Relaxed point defects in La2NSb (P4/nmm)

Each is one defect in a periodic cell, named by the atoms that it adds and removes. Nearby atoms may have rearranged, and its site needn't be the most stable one. Unless it was free, the lattice is the bulk crystal's, which may come from another functional.

One N vacancy (La24N11Sb12, charge +3), relaxed in r2SCAN+rVV10:
47
Lattice="-4.7751 9.5502 0 -4.7751 -4.7751 -9.4105 -4.7751 -4.7751 9.4105" pbc="T T T"
N -8.357 1.297 -8.608
Sb -5.879 -5.873 -6.604
Sb -5.876 -1.274 -6.636
La -8.36 1.194 -6.302
La -3.582 -3.578 -5.938
La -5.994 -5.99 -3.092
La -10.744 -1.188 -3.119
La -5.997 -1.167 -3.139
La -5.948 3.56 -3.142
Sb -8.354 1.197 -2.854
Sb -3.592 1.199 -2.856
Sb -8.36 -3.577 -2.836
Sb -3.582 -3.576 -2.768
N -5.967 -1.176 -0.866
N -5.978 3.572 -0.867
N -5.957 -5.957 -0.817
N -10.741 -1.175 -0.833
N -1.208 -1.195 -0.816
La -3.616 3.622 -0.051
La -8.355 -5.892 -0.028
La -10.745 -3.582 -0.01
La -5.941 -3.565 -0.001
La -13.129 -1.265 -0.021
La -8.331 -1.236 -0.05
La -3.609 -1.199 -0.028
La -10.656 1.182 0.01
La -5.971 1.195 -0.037
La -1.28 1.21 0.013
La -8.332 3.594 -0.023
La -5.998 5.96 0.003
N -8.359 -3.679 0.804
N -8.438 1.168 0.773
N -3.498 1.221 0.775
N -3.582 -3.577 0.871
Sb -5.977 -1.19 2.786
Sb -10.841 -1.109 2.775
Sb -10.832 3.49 2.805
Sb -5.962 3.58 2.788
La -8.353 -3.583 3.109
La -3.581 -3.58 3.115
La -8.348 1.192 3.104
La -3.595 1.199 3.107
La -5.949 -5.94 6.32
La -5.975 -1.197 6.294
Sb -8.356 1.193 6.574
Sb -3.585 -3.578 6.748
N -5.976 -1.204 8.579

One N vacancy (La24N11Sb12, charge +2, atomic moments summing to 0.4 μB), relaxed in r2SCAN+rVV10:
47
Lattice="-4.7751 9.5502 0 -4.7751 -4.7751 -9.4105 -4.7751 -4.7751 9.4105" pbc="T T T"
N -8.358 1.265 -8.6
Sb -5.904 -5.896 -6.587
Sb -5.902 -1.254 -6.622
La -8.362 1.201 -6.307
La -3.583 -3.58 -6.028
La -5.986 -5.972 -3.1
La -10.737 -1.199 -3.121
La -5.99 -1.171 -3.13
La -5.952 3.565 -3.132
Sb -8.362 -3.581 -2.835
Sb -3.581 -3.575 -2.808
Sb -8.364 1.198 -2.845
Sb -3.577 1.201 -2.848
N -5.961 -1.175 -0.859
N -5.978 3.578 -0.861
N -5.962 -5.949 -0.824
N -10.74 -1.17 -0.832
N -1.199 -1.2 -0.823
La -8.353 -5.913 -0.032
La -10.744 -3.58 -0.006
La -5.948 -3.567 0.007
La -13.134 -1.247 -0.029
La -8.336 -1.223 -0.042
La -3.6 -1.194 -0.029
La -10.684 1.185 -0.008
La -5.971 1.196 -0.013
La -1.258 1.207 -0.01
La -8.34 3.586 -0.025
La -3.608 3.612 -0.044
La -5.993 5.96 0.01
N -8.361 -3.653 0.813
N -8.416 1.173 0.795
N -3.527 1.211 0.798
N -3.585 -3.581 0.867
Sb -5.975 -1.195 2.8
Sb -10.818 -1.13 2.789
Sb -10.809 3.513 2.821
Sb -5.967 3.581 2.802
La -8.355 -3.586 3.106
La -3.581 -3.581 3.107
La -8.361 1.192 3.102
La -3.584 1.197 3.105
La -5.957 -5.955 6.311
La -5.976 -1.184 6.293
Sb -8.354 1.201 6.578
Sb -3.582 -3.58 6.726
N -5.972 -1.203 8.581

One Sb vacancy (La24N12Sb11, charge +3), relaxed in r2SCAN+rVV10:
47
Lattice="-4.7751 9.5502 0 -4.7751 -4.7751 -9.4105 -4.7751 -4.7751 9.4105" pbc="T T T"
N -8.292 1.201 -8.529
Sb -5.967 -5.948 -6.62
Sb -5.935 -1.232 -6.528
La -8.359 5.961 -6.378
La -8.367 1.216 -6.27
La -6.124 -6.079 -3.162
La -10.739 -1.198 -3.095
La -6.134 -1.036 -3.133
La -5.787 3.423 -3.136
Sb -8.343 -3.558 -2.809
Sb -3.545 1.134 -2.8
Sb -8.384 1.262 -2.797
N -5.87 -5.834 -0.953
N -6.046 8.227 -0.951
N -5.85 -1.263 -0.912
N -6.069 3.656 -0.916
N -10.748 -1.133 -0.793
La -8.354 -5.95 0
La -6.042 -3.562 0.014
La -13.126 -1.218 0.007
La -8.356 -1.2 0.033
La -3.57 -1.125 -0.01
La -10.737 1.206 0.014
La -1.202 1.175 0.012
La -8.361 3.509 -0.014
La -3.567 3.591 0.037
La -5.899 5.946 0.027
La -10.738 -3.577 0.059
La -5.964 1.201 0.067
N -3.586 -3.584 0.632
N -8.365 -8.362 0.843
N -8.36 1.101 0.848
N -8.431 -3.603 0.884
N -3.597 1.277 0.854
Sb -5.953 -1.209 2.81
Sb -10.757 3.554 2.789
Sb -5.991 3.589 2.815
Sb -10.781 -1.164 2.888
La -3.583 -3.584 2.988
La -8.352 -3.605 3.145
La -8.362 1.169 3.135
La -3.581 1.214 3.14
La -5.958 -1.187 6.318
La -10.581 3.695 6.251
Sb -8.359 1.178 6.607
Sb -8.35 5.968 6.596
N -5.945 -1.247 8.62

One La vacancy (La23N12Sb12, charge -3), loosely relaxed in r2SCAN+rVV10:
47
Lattice="-4.7751 9.5502 0 -4.7751 -4.7751 -9.4105 -4.7751 -4.7751 9.4105" pbc="T T T"
N -8.331 1.184 -8.608
Sb -5.996 -5.991 -6.556
Sb -5.966 -1.193 -6.562
La -8.326 1.195 -6.356
La -8.324 5.938 -6.291
La -5.963 -5.953 -3.133
La -10.743 -1.204 -3.136
La -6.015 -1.142 -3.103
La -5.994 3.602 -3.076
Sb -8.36 -3.581 -2.885
Sb -3.585 -3.527 -2.868
Sb -8.366 1.228 -2.855
Sb -3.582 1.198 -2.85
N -5.976 -5.718 -0.911
N -10.732 -1.447 -0.916
N -6.03 -1.083 -0.855
N -5.952 3.612 -0.827
N -5.984 8.329 -0.823
La -8.053 -6.308 -0.012
La -10.558 -3.746 -0.028
La -6.141 -3.415 -0.041
La -3.614 -1.227 -0.036
La -12.867 -1.066 -0.007
La -8.655 -0.848 -0.016
La -1.219 1.146 0.038
La -5.932 1.247 0.038
La -8.608 3.459 -0.009
La -3.546 3.619 -0.022
La -5.969 5.969 0.028
N -8.347 -3.579 0.833
N -3.598 -3.569 0.811
N -8.522 -8.425 0.909
N -3.574 1.189 0.859
N -8.179 1.268 0.905
Sb -5.956 -1.194 2.848
Sb -5.978 -5.947 2.851
Sb -10.72 -1.213 2.853
Sb -5.933 3.606 2.86
La -8.355 -3.584 3.083
La -3.6 -3.594 3.063
La -8.373 1.232 3.116
La -3.574 1.203 3.116
La -5.919 -1.248 6.307
La -10.725 3.565 6.339
Sb -8.351 1.142 6.545
Sb -8.345 5.936 6.556
N -5.916 -1.296 8.555

One interstitial N atom (La24N13Sb12, charge +1), loosely relaxed in r2SCAN+rVV10:
49
Lattice="-4.7751 9.5502 0 -4.7751 -4.7751 -9.4105 -4.7751 -4.7751 9.4105" pbc="T T T"
N -8.289 1.144 -8.555
Sb -5.967 -1.193 -6.527
Sb -10.754 3.546 -6.529
La -8.341 1.198 -6.268
La -3.63 -3.58 -6.169
La -5.951 -5.887 -3.124
La -10.709 -1.296 -3.127
La -6 -1.203 -3.076
La -5.973 3.621 -3.095
Sb -8.329 1.212 -2.856
Sb -8.361 -3.601 -2.796
Sb -3.598 -3.553 -2.813
Sb -3.625 1.215 -2.808
N -5.943 -5.911 -0.874
N -10.727 -1.24 -0.878
N -6.002 -1.206 -0.789
N -1.242 -1.191 -0.834
N -6.017 3.668 -0.821
La -10.373 1.191 -0.255
N -12.652 1.198 -0.118
La -8.366 -5.955 -0.007
La -10.743 -3.607 0.041
La -5.958 -3.641 0.043
La -8.346 -1.288 0.045
La -13.096 -1.205 0.001
La -3.655 -1.237 0.046
La -5.966 1.19 0.015
La -1.423 1.198 -0.045
La -8.294 3.637 0.041
La -3.651 3.608 0.047
La -5.931 6.053 0.053
N -8.795 -8.352 0.862
N -8.272 -3.565 0.887
N -3.644 1.148 0.896
N -8.202 1.186 0.876
N -8.294 5.952 0.923
Sb -10.781 -1.132 2.802
Sb -10.773 3.527 2.829
Sb -5.936 -1.246 2.911
Sb -5.952 3.592 2.869
La -8.347 1.196 3.129
La -8.333 5.941 3.144
La -8.345 -3.603 3.162
La -3.594 1.172 3.165
La -6.026 -5.983 6.326
La -6.043 -1.141 6.336
Sb -8.39 1.217 6.599
Sb -3.585 -3.572 6.798
N -6.021 -1.168 8.601

One interstitial N atom (La24N13Sb12, charge -1), loosely relaxed in r2SCAN+rVV10:
49
Lattice="-4.7751 9.5502 0 -4.7751 -4.7751 -9.4105 -4.7751 -4.7751 9.4105" pbc="T T T"
N -8.33 1.308 -8.555
Sb -6.011 -5.954 -6.545
Sb -5.992 -1.115 -6.533
La -3.572 -3.55 -6.283
La -8.324 1.292 -6.278
La -10.724 -1.251 -3.117
La -5.986 -1.304 -3.11
La -10.739 3.563 -3.139
La -5.95 3.565 -3.101
Sb -3.631 1.119 -2.856
Sb -8.38 -3.65 -2.841
Sb -8.314 1.149 -2.845
Sb -8.345 5.912 -2.838
N -10.685 -1.257 -0.86
N -10.722 3.529 -0.884
N -6 8.286 -0.858
N -5.998 -1.366 -0.83
N -5.959 3.516 -0.812
La -10.401 1.215 -0.154
La -1.516 1.127 -0.14
La -8.405 -6.149 -0.046
La -6.034 -3.764 0.023
La -10.748 -3.625 0.005
La -8.33 -1.264 0.035
La -3.699 -1.276 0.011
La -13.056 -1.03 -0.005
La -5.967 1.132 -0.011
La -8.228 3.705 0.033
La -3.647 3.661 0.053
La -5.883 6.102 0.051
N -8.352 -3.551 0.818
N -12.425 1.232 0.848
N -9.039 -8.364 0.857
N -3.569 -3.486 0.855
N -8.184 1.343 0.881
N -3.737 1.32 0.887
Sb -5.974 -1.164 2.847
Sb -5.931 -5.872 2.874
Sb -10.662 -1.176 2.886
Sb -5.948 3.702 2.884
La -8.365 -3.596 3.12
La -3.615 1.245 3.131
La -8.314 1.26 3.124
La -3.574 -3.528 3.158
La -6.014 -1.227 6.299
La -10.755 3.523 6.284
Sb -8.367 1.169 6.598
Sb -8.364 5.934 6.607
N -6.034 -1.237 8.552

One interstitial N atom (La24N13Sb12, charge -3), loosely relaxed in r2SCAN+rVV10:
49
Lattice="-4.7751 9.5502 0 -4.7751 -4.7751 -9.4105 -4.7751 -4.7751 9.4105" pbc="T T T"
Sb -6.014 -5.991 -6.565
Sb -6.004 -1.281 -6.543
La -8.419 1.101 -6.332
La -8.009 5.911 -6.101
La -5.915 3.959 -3.293
La -5.947 -5.905 -3.12
La -10.624 -1.173 -3.112
La -5.954 -1.086 -3.093
Sb -8.283 -3.525 -2.86
Sb -3.488 1.211 -2.874
Sb -8.303 1.334 -2.872
Sb -3.782 -3.497 -2.69
N -10.566 -5.993 -0.798
N -10.58 -1.114 -0.837
N -5.919 -0.997 -0.799
N -10.653 3.665 -0.834
N -5.855 3.73 -0.849
N -5.812 8.325 -0.849
La -3.592 -1.135 -0.081
La -3.555 3.541 -0.098
La -10.714 -3.625 0
La -6.023 -3.536 -0.012
La -13.057 -1.282 -0.025
La -1.123 1.097 0.045
La -10.776 1.191 -0.049
La -6.077 1.323 0.023
La -8.368 3.592 -0.002
La -8.289 -6.05 0.064
La -8.321 -1.176 0.083
La -6.036 5.99 0.056
N -8.461 -3.664 0.819
N -3.713 -3.589 0.824
N -8.553 1.132 0.828
N -3.739 1.148 0.816
N -3.716 5.85 0.815
N -13.183 1.096 0.853
Sb -6.022 -5.773 2.691
Sb -10.823 -1.482 2.698
Sb -6.078 -1.192 2.875
Sb -6.117 3.531 2.866
La -8.419 -3.625 3.123
La -3.672 -3.553 3.099
La -3.658 1.176 3.084
La -8.757 1.169 3.294
N -10.722 1.163 4.714
La -10.678 3.237 6.126
La -5.846 -1.239 6.331
Sb -8.25 5.938 6.545
Sb -8.02 1.209 6.687

One interstitial Sb atom (La24N12Sb13, charge +1), loosely relaxed in r2SCAN+rVV10:
49
Lattice="-4.7751 9.5502 0 -4.7751 -4.7751 -9.4105 -4.7751 -4.7751 9.4105" pbc="T T T"
Sb -6.014 -1.413 -6.7
Sb -6.172 -5.946 -6.64
La -9.043 1.066 -6.437
La -8.415 5.838 -6.353
Sb -6.329 1.103 -5.283
La -10.658 3.558 -3.174
La -10.662 -1.298 -3.139
La -5.76 -1.271 -3.13
La -5.791 3.556 -3.141
Sb -8.212 -3.587 -2.891
Sb -8.225 5.915 -2.915
Sb -8.3 1.147 -2.829
Sb -3.352 1.165 -2.822
N -10.589 -1.248 -0.857
N -5.776 -1.205 -0.87
N -5.825 3.54 -0.882
N -10.589 3.56 -0.898
N -5.802 8.323 -0.897
N -10.551 -5.956 -0.844
La -6.106 5.9 -0.176
La -5.937 -3.608 -0.096
La -13.114 -1.339 -0.064
La -8.29 -1.3 -0.065
La -10.812 1.099 -0.097
La -6.001 1.141 -0.06
La -1.173 1.168 -0.079
La -3.538 3.524 -0.057
La -8.247 -6.024 -0.047
La -3.49 -1.194 -0.026
La -8.342 3.455 -0.038
La -10.745 -3.661 0.071
N -3.842 5.839 0.747
N -8.44 -3.715 0.807
N -3.706 -3.703 0.763
N -8.522 1.014 0.758
N -13.236 1.051 0.799
N -3.721 1.122 0.777
Sb -10.778 -1.232 2.698
Sb -6.004 -1.267 2.78
Sb -10.771 3.416 2.765
Sb -6.189 3.354 2.784
La -3.684 -3.664 3.044
La -8.415 1.076 3.049
La -8.126 -3.679 3.089
La -3.699 1.146 3.066
La -10.621 3.555 6.235
La -5.832 -1.202 6.282
Sb -8.239 1.137 6.532
Sb -8.22 5.931 6.509

One interstitial Sb atom (La24N12Sb13, charge +3), loosely relaxed in r2SCAN+rVV10:
49
Lattice="-4.7751 9.5502 0 -4.7751 -4.7751 -9.4105 -4.7751 -4.7751 9.4105" pbc="T T T"
Sb -6.186 -6.039 -6.654
Sb -6.151 -1.063 -6.623
La -4.206 -3.575 -6.463
La -8.532 1.209 -6.308
La -5.923 -1.173 -3.188
La -10.644 -1.181 -3.106
La -5.751 3.392 -3.067
La -10.7 3.509 -3.147
Sb -8.243 -3.58 -2.865
Sb -3.448 1.147 -2.877
Sb -8.249 1.196 -2.852
Sb -8.213 5.948 -2.928
N -10.597 -6.009 -0.891
N -5.764 -1.298 -0.931
N -10.563 3.621 -0.875
N -5.82 8.344 -0.873
N -10.588 -1.179 -0.793
N -5.789 3.53 -0.839
La -1.345 1.184 -0.153
La -8.375 -5.998 -0.068
La -10.787 -3.591 -0.077
La -6.083 -3.603 -0.057
La -8.29 -1.178 -0.068
La -5.934 1.131 -0.052
La -8.26 3.544 -0.077
La -5.933 5.97 -0.075
La -3.532 -1.254 -0.041
La -13.081 -1.14 -0.027
La -10.749 1.224 0.039
La -3.515 3.607 0.022
N -3.744 -3.638 0.696
N -8.596 -8.325 0.755
N -8.444 1.188 0.814
N -3.71 1.219 0.796
N -3.689 6.055 0.828
N -8.547 -3.517 0.858
Sb -6.156 -5.978 2.725
Sb -5.998 -1.262 2.752
Sb -10.914 -1.104 2.773
Sb -6.008 3.614 2.791
La -3.633 -3.631 3.023
La -8.456 -3.557 3.095
La -8.138 1.188 3.068
La -3.696 1.184 3.082
Sb -10.983 1.214 4.412
La -5.872 -1.189 6.237
La -10.516 3.703 6.304
Sb -8.216 5.986 6.534
Sb -8.151 1.178 6.627

One interstitial Sb atom (La24N12Sb13, charge -1), relaxed in r2SCAN+rVV10:
49
Lattice="-4.7751 9.5502 0 -4.7751 -4.7751 -9.4105 -4.7751 -4.7751 9.4105" pbc="T T T"
Sb -6.142 -6.063 -6.66
Sb -6.075 -1.688 -6.619
La -8.911 1.008 -6.334
La -8.411 5.842 -6.35
Sb -6.011 1.07 -5.756
La -5.896 -1.114 -3.214
La -5.928 3.473 -3.204
La -10.707 3.572 -3.175
La -10.723 -1.288 -3.082
Sb -8.259 -3.546 -2.906
Sb -8.292 5.977 -2.92
Sb -8.444 1.174 -2.803
Sb -3.386 1.22 -2.829
N -5.903 -5.899 -0.894
N -5.862 -1.114 -0.912
N -5.909 3.582 -0.904
N -5.849 8.377 -0.896
N -10.614 -5.871 -0.808
N -10.681 -1.239 -0.814
La -5.901 -3.563 -0.15
La -8.308 -1.305 -0.084
La -3.516 -1.204 -0.097
La -1.161 1.196 -0.052
La -8.391 3.409 -0.072
La -3.56 3.505 -0.08
La -6.086 5.882 -0.148
La -8.255 -6.023 -0.049
La -13.153 -1.366 -0.022
La -10.787 1.079 -0.037
La -5.998 1.167 -0.045
La -10.727 -3.638 0.337
N -3.681 1.037 0.746
N -8.435 5.77 0.734
N -8.339 -3.752 0.824
N -13.207 1.002 0.771
N -8.449 0.975 0.774
N -3.773 5.766 0.816
Sb -5.929 -1.233 2.743
Sb -10.767 -0.974 2.809
Sb -6.111 3.326 2.778
Sb -10.675 3.383 2.764
La -8.401 5.836 3.013
La -7.888 -3.69 3.092
La -3.651 1.047 3.057
La -8.381 1.061 3.071
La -10.66 3.58 6.244
La -5.871 -1.122 6.338
Sb -8.334 1.145 6.545
Sb -8.284 5.963 6.506

One interstitial La atom (La25N12Sb12, charge +3), relaxed in r2SCAN+rVV10:
49
Lattice="-4.7751 9.5502 0 -4.7751 -4.7751 -9.4105 -4.7751 -4.7751 9.4105" pbc="T T T"
Sb -6.084 -6.04 -6.593
Sb -6.104 -1.178 -6.587
La -3.998 -3.594 -6.394
La -8.472 1.192 -6.313
La -5.925 -1.19 -3.117
La -10.681 -1.131 -3.096
La -10.686 3.583 -3.091
La -5.91 3.288 -3.011
Sb -8.29 -3.547 -2.821
Sb -8.311 1.168 -2.82
Sb -3.515 1.235 -2.802
Sb -8.322 5.996 -2.81
N -10.673 -5.859 -0.851
N -5.83 -1.179 -0.841
N -10.664 -1.129 -0.817
N -1.092 -1.064 -0.816
N -10.612 3.618 -0.811
N -5.856 3.628 -0.809
La -8.31 -1.244 -0.064
La -5.977 5.988 -0.085
La -8.362 -5.961 -0.041
La -5.98 -3.604 0.011
La -10.799 -3.533 -0.002
La -3.524 -1.261 0.035
La -13.135 -1.144 0.008
La -5.91 1.127 -0.001
La -1.31 1.287 -0.006
La -8.285 3.522 -0.005
La -10.752 1.21 0.09
La -3.566 3.585 0.054
N -8.525 -8.378 0.815
N -8.407 1.099 0.806
N -8.436 5.857 0.816
N -3.699 5.938 0.804
N -8.484 -3.63 0.853
N -3.666 1.098 0.854
Sb -6.037 -5.976 2.801
Sb -5.958 -1.301 2.813
Sb -10.836 -1.218 2.836
Sb -5.952 3.543 2.817
La -8.038 1.113 3.002
La -8.427 -3.607 3.099
La -3.631 1.141 3.147
La -8.351 5.892 3.096
La -10.762 1.212 4.684
La -5.898 -1.127 6.292
La -5.865 -5.604 6.39
Sb -3.482 -3.479 6.598
Sb -8.325 1.248 6.551

N in place of one La atom (La23N13Sb12, charge -2), loosely relaxed in r2SCAN+rVV10:
48
Lattice="-4.7751 9.5502 0 -4.7751 -4.7751 -9.4105 -4.7751 -4.7751 9.4105" pbc="T T T"
N -8.233 1.099 -8.592
Sb -5.867 -1.236 -6.574
Sb -10.663 3.57 -6.561
La -8.268 1.162 -6.339
La -8.317 5.945 -6.189
La -5.978 -5.901 -3.132
La -10.773 -1.273 -3.137
La -6.059 -1.095 -3.098
La -6.062 3.568 -3.072
Sb -8.398 -3.62 -2.885
Sb -3.608 -3.492 -2.885
Sb -8.443 1.21 -2.857
Sb -3.637 1.207 -2.844
N -5.981 -5.579 -0.928
N -10.771 -1.592 -0.948
N -6.108 -1.031 -0.857
N -1.27 -1.202 -0.814
N -6.089 3.601 -0.823
N -12.249 1.113 -0.16
La -8.052 -6.071 -0.015
La -10.533 -3.782 0.003
La -6.048 -3.298 0.01
La -12.936 -1.268 -0.038
La -3.572 -1.174 -0.033
La -8.713 -0.847 -0.024
La -5.921 1.239 0.042
La -1.137 1.179 0.022
La -8.656 3.421 0.001
La -3.584 3.585 -0.042
La -5.996 5.896 0.019
N -8.266 -3.498 0.848
N -13.081 1.13 0.846
N -3.429 1.168 0.827
N -8.292 5.985 0.85
N -8.144 1.246 0.914
Sb -5.874 3.587 2.849
Sb -5.937 -5.932 2.882
Sb -10.723 -1.198 2.852
Sb -5.859 -1.174 2.875
La -8.294 -3.535 3.095
La -8.348 1.218 3.127
La -3.49 1.195 3.111
La -8.317 5.954 3.063
La -5.999 -5.984 6.336
La -5.991 -1.234 6.301
Sb -8.434 1.134 6.554
Sb -3.605 -3.6 6.671
N -6.011 -1.32 8.558

N in place of one La atom (La23N13Sb12, charge -4), loosely relaxed in r2SCAN+rVV10:
48
Lattice="-4.7751 9.5502 0 -4.7751 -4.7751 -9.4105 -4.7751 -4.7751 9.4105" pbc="T T T"
N -8.342 1.167 -8.608
Sb -5.975 -1.188 -6.57
Sb -10.771 3.548 -6.571
La -8.312 1.201 -6.357
La -8.311 5.947 -6.304
La -5.943 -5.94 -3.156
La -10.719 -1.216 -3.154
La -5.979 -1.143 -3.123
La -5.962 3.607 -3.087
Sb -8.316 -3.56 -2.929
Sb -8.336 1.228 -2.854
Sb -3.548 1.184 -2.878
Sb -8.306 6.015 -2.904
N -5.918 -5.669 -0.951
N -10.679 -1.481 -0.955
N -5.951 -1.09 -0.877
N -5.927 8.299 -0.87
N -5.88 3.601 -0.83
La -10.542 -3.767 -0.056
La -6.156 -3.411 -0.052
La -3.594 -1.232 -0.057
La -1.332 1.151 -0.108
La -8.02 -6.329 -0.012
La -12.85 -1.055 -0.012
La -8.686 -0.834 -0.002
La -5.96 1.243 0.03
La -8.608 3.47 0.004
La -3.533 3.636 -0.032
La -5.947 5.997 0.001
N -8.849 -8.443 0.756
N -8.352 -3.591 0.822
N -3.61 -3.55 0.783
N -3.675 1.209 0.854
N -8.227 1.276 0.925
N -12.219 1.096 0.98
Sb -5.964 -1.18 2.823
Sb -5.938 -5.869 2.9
Sb -10.674 -1.289 2.922
Sb -5.945 3.621 2.855
La -3.597 -3.583 3.047
La -8.338 -3.603 3.083
La -8.385 1.246 3.127
La -3.582 1.207 3.095
La -5.88 -1.232 6.269
La -10.673 3.544 6.297
Sb -8.319 1.128 6.521
Sb -8.306 5.946 6.522
N -5.858 -1.284 8.5

Sb in place of one La atom (La23N12Sb13, charge -2), relaxed in r2SCAN+rVV10:
48
Lattice="-4.7751 9.5502 0 -4.7751 -4.7751 -9.4105 -4.7751 -4.7751 9.4105" pbc="T T T"
N -8.268 1.363 -8.56
Sb -5.992 -5.944 -6.595
Sb -5.964 -1.085 -6.485
La -3.555 -3.54 -6.285
La -8.288 1.322 -6.333
La -6.109 -5.961 -3.272
La -6.032 -1.275 -3.055
La -10.787 -1.248 -3.132
La -5.974 3.575 -3.028
Sb -8.408 -3.677 -2.862
Sb -3.688 -3.651 -2.869
Sb -3.684 1.11 -2.816
Sb -8.412 1.163 -2.812
N -10.688 -1.507 -0.904
Sb -10.596 1.406 -0.891
N -10.749 3.546 -0.947
N -6.084 -1.287 -0.798
N -5.988 3.544 -0.785
N -6.067 8.2 -0.844
La -8.315 -6.199 0.013
La -10.622 -3.696 0.014
La -6.13 -3.612 -0.018
La -3.649 -1.309 -0.001
La -12.838 -0.976 -0.014
La -1.287 1.008 -0.006
La -5.797 1.138 0.041
La -8.529 -0.92 0.117
La -8.395 3.468 0.072
La -3.532 3.638 0.063
La -5.863 5.988 0.055
N -3.595 -3.529 0.793
N -8.62 -8.289 0.902
N -8.358 -3.469 0.858
N -3.504 1.347 0.9
N -7.889 1.288 1.008
Sb -5.975 -5.917 2.825
Sb -5.887 -1.153 2.889
Sb -10.7 -1.121 2.901
Sb -5.867 3.711 2.911
La -3.609 -3.573 3.085
La -8.335 -3.532 3.123
La -8.268 1.262 3.171
La -3.556 1.253 3.156
La -6.022 -1.306 6.331
La -10.788 3.503 6.305
Sb -3.856 -3.678 6.427
Sb -8.395 1.11 6.61
N -5.983 -1.362 8.616

La in place of one Sb atom (La25N12Sb11, charge +6), loosely relaxed in r2SCAN+rVV10:
48
Lattice="-4.7751 9.5502 0 -4.7751 -4.7751 -9.4105 -4.7751 -4.7751 9.4105" pbc="T T T"
N -8.216 1.137 -8.486
Sb -10.694 3.584 -6.728
Sb -5.838 -1.278 -6.44
La -8.309 5.933 -6.413
La -8.308 1.151 -6.227
La -5.733 3.393 -3.276
La -6.174 -6.079 -3.207
La -10.738 -1.202 -3.128
La -6.194 -0.95 -3.117
Sb -8.391 1.307 -2.789
Sb -8.324 -3.518 -2.747
Sb -3.505 1.187 -2.717
La -8.17 5.93 -2.14
N -6.72 7.552 -1.518
N -6.676 4.336 -1.43
N -5.784 -5.675 -1.012
N -5.77 -1.221 -0.885
N -10.787 -1.073 -0.789
La -10.699 1.248 -0.052
La -8.206 -5.904 0.026
La -12.977 -1.266 0.006
La -3.521 -0.979 0.036
La -3.638 3.494 -0.019
La -10.74 -3.742 0.095
La -6.075 -3.435 0.129
La -8.536 -1.313 0.083
La -1.097 1.304 0.06
La -8.414 3.447 0.061
La -5.782 5.979 0.111
La -6.072 0.998 0.162
N -3.656 -3.56 0.51
N -13.031 1.157 0.82
N -8.313 1.017 0.88
N -3.468 1.361 0.892
N -8.427 -3.667 0.964
Sb -5.987 3.578 2.689
Sb -5.924 -1.199 2.846
Sb -10.72 3.522 2.768
La -3.566 -3.543 2.932
Sb -10.753 -1.204 2.859
La -8.333 -3.659 3.22
La -8.348 1.116 3.191
La -3.513 1.248 3.179
La -10.524 3.746 6.076
La -5.956 -1.163 6.3
Sb -8.312 1.215 6.609
Sb -3.584 -3.555 6.67
N -6.015 -1.262 8.686
